Relaxed structures from a DFT study of the aqueous cleavage of the Sn-O bond of Sn(CH3)(OH)2-OSn(OH)2CH3 (a cluster model of a tin-oxo resist) by F⁻; 3 further explicit waters

They can include metastable forms and fragments. Learned potentials proposed many of the starting structures.

The reactants' complex (2 C, 1 F, 16 H, 8 O and 2 Sn atoms, charge -1, singlet), relaxed in B3LYP-D4 in a continuum of water:
29
pbc="F F F"
C 1.904 2.375 2.28
Sn 0.764 0.691 1.669
O -0.361 -0.067 3.126
O 1.837 -0.907 1.061
O -0.427 1.127 0.121
Sn -1.685 -0.008 -0.949
C -2.451 1.046 -2.621
O -3.052 -0.702 0.323
O -0.581 -1.605 -1.503
F -1.916 -1.985 2.278
O 0.001 -2.985 0.822
O 1.984 -0.802 -1.756
O 1.411 1.958 -1.811
H 2.486 2.719 1.414
H 1.211 3.156 2.619
H 2.569 2.063 3.097
H -0.955 -0.805 2.806
H 2.03 -0.852 0.097
H -1.596 1.387 -3.221
H -3.086 0.363 -3.201
H -3.033 1.901 -2.254
H -2.627 -1.197 1.083
H -0.421 -2.187 -0.714
H -0.747 -2.662 1.397
H 0.717 -2.326 0.981
H 2.506 -1.414 -2.294
H 1.048 -1.145 -1.775
H 0.717 1.812 -1.129
H 1.755 1.051 -1.946

The products' complex (2 C, 1 F, 16 H, 8 O and 2 Sn atoms, charge -1, singlet), relaxed in B3LYP-D4 in a continuum of water:
29
pbc="F F F"
C -3.07 -2.769 1.229
Sn -1.37 -1.545 0.891
O -0.698 -1.654 -0.999
O 0.182 -1.983 2.065
O -1.658 0.417 1.239
Sn 2.007 1.105 0.259
C 3.88 2.117 0.169
O 1.451 -0.086 -1.313
O 0.788 1.612 1.778
F 0.977 2.573 -0.908
O 2.423 -0.678 1.278
O -2.082 -0.149 -2.761
O -1.648 1.995 -1.024
H -3.39 -2.634 2.271
H -3.862 -2.45 0.538
H -2.788 -3.814 1.042
H 0.134 -1.108 -1.098
H 1.005 -1.498 1.774
H 4.169 2.222 -0.886
H 3.765 3.11 0.626
H 4.633 1.532 0.714
H 1.165 0.486 -2.043
H -0.092 1.178 1.67
H -3.02 -0.393 -2.749
H 2.938 -1.284 0.724
H -1.725 0.949 0.404
H -1.642 -0.779 -2.127
H -0.687 2.217 -1.045
H -1.784 1.311 -1.718

An intermediate (2 C, 1 F, 16 H, 8 O and 2 Sn atoms, charge -1, singlet), relaxed in B3LYP-D4 in a continuum of water:
29
pbc="F F F"
C 2.624 2.065 2.082
Sn 1.338 0.48 1.494
O 0.576 -0.525 3.06
O 2.244 -0.996 0.456
O -0.228 1.019 0.408
Sn -1.659 -0.157 -0.362
C -3.712 0.05 0.178
O -1.639 0.913 -2.167
O -0.83 -1.663 -1.439
F -1.373 -1.475 1.35
O 0.58 -3.22 0.707
O 0.784 1.858 -2.742
O 1.643 -0.756 -2.243
H 2.033 2.795 2.651
H 3.424 1.643 2.705
H 3.039 2.523 1.175
H -0.212 -0.987 2.702
H 2.118 -0.861 -0.517
H -4.178 0.8 -0.475
H -4.201 -0.926 0.051
H -3.762 0.363 1.229
H -2.32 1.603 -2.163
H -0.484 -2.358 -0.848
H 1.265 -2.514 0.624
H -0.176 -2.727 1.093
H 1.049 2.417 -1.997
H -0.148 1.562 -2.519
H 1.465 0.191 -2.446
H 0.742 -1.117 -2.045

An intermediate (2 C, 1 F, 16 H, 8 O and 2 Sn atoms, charge -1, singlet), relaxed in B3LYP-D4 in a continuum of water:
29
pbc="F F F"
C 2.924 0.345 -1.854
Sn 1.449 -0.532 -0.586
O 2.246 -2.441 -0.274
O -0.247 -1.37 -1.317
O 0.316 1.365 -0.378
Sn -1.715 1.587 0.382
C -1.661 3.713 0.482
O -2.221 0.599 -1.322
O -1.185 0.346 1.877
F -3.663 1.323 1.024
O 0.746 -3.675 1.652
O 1.448 -0.319 1.439
O -1.605 -2.25 0.94
H 3.29 -0.427 -2.544
H 3.747 0.705 -1.22
H 2.476 1.181 -2.407
H 2.298 -2.941 -1.103
H -0.943 -0.687 -1.467
H -1.272 4.09 -0.474
H -2.676 4.09 0.665
H -0.989 3.999 1.303
H -3.147 0.313 -1.287
H -0.214 0.156 1.839
H -0.114 -3.221 1.515
H -1.163 -2.056 0.078
H 1.673 -1.162 1.864
H 1.319 -3.287 0.942
H 0.45 1.928 -1.157
H -1.569 -1.372 1.386

A reactant or product on its own (1 C, 1 F, 5 H, 2 O and 1 Sn atoms, singlet), relaxed in B3LYP-D4 in a continuum of water:
10
pbc="F F F"
C -1.186 0.896 0.83
Sn 0.374 -0.226 -0.063
O 0.098 -1.527 -1.549
O 1.937 0.819 -0.716
F 1.237 -1.416 1.284
H -1.656 1.496 0.04
H -0.728 1.535 1.597
H -1.896 0.185 1.271
H -0.717 -2.044 -1.435
H 2.536 0.282 -1.261
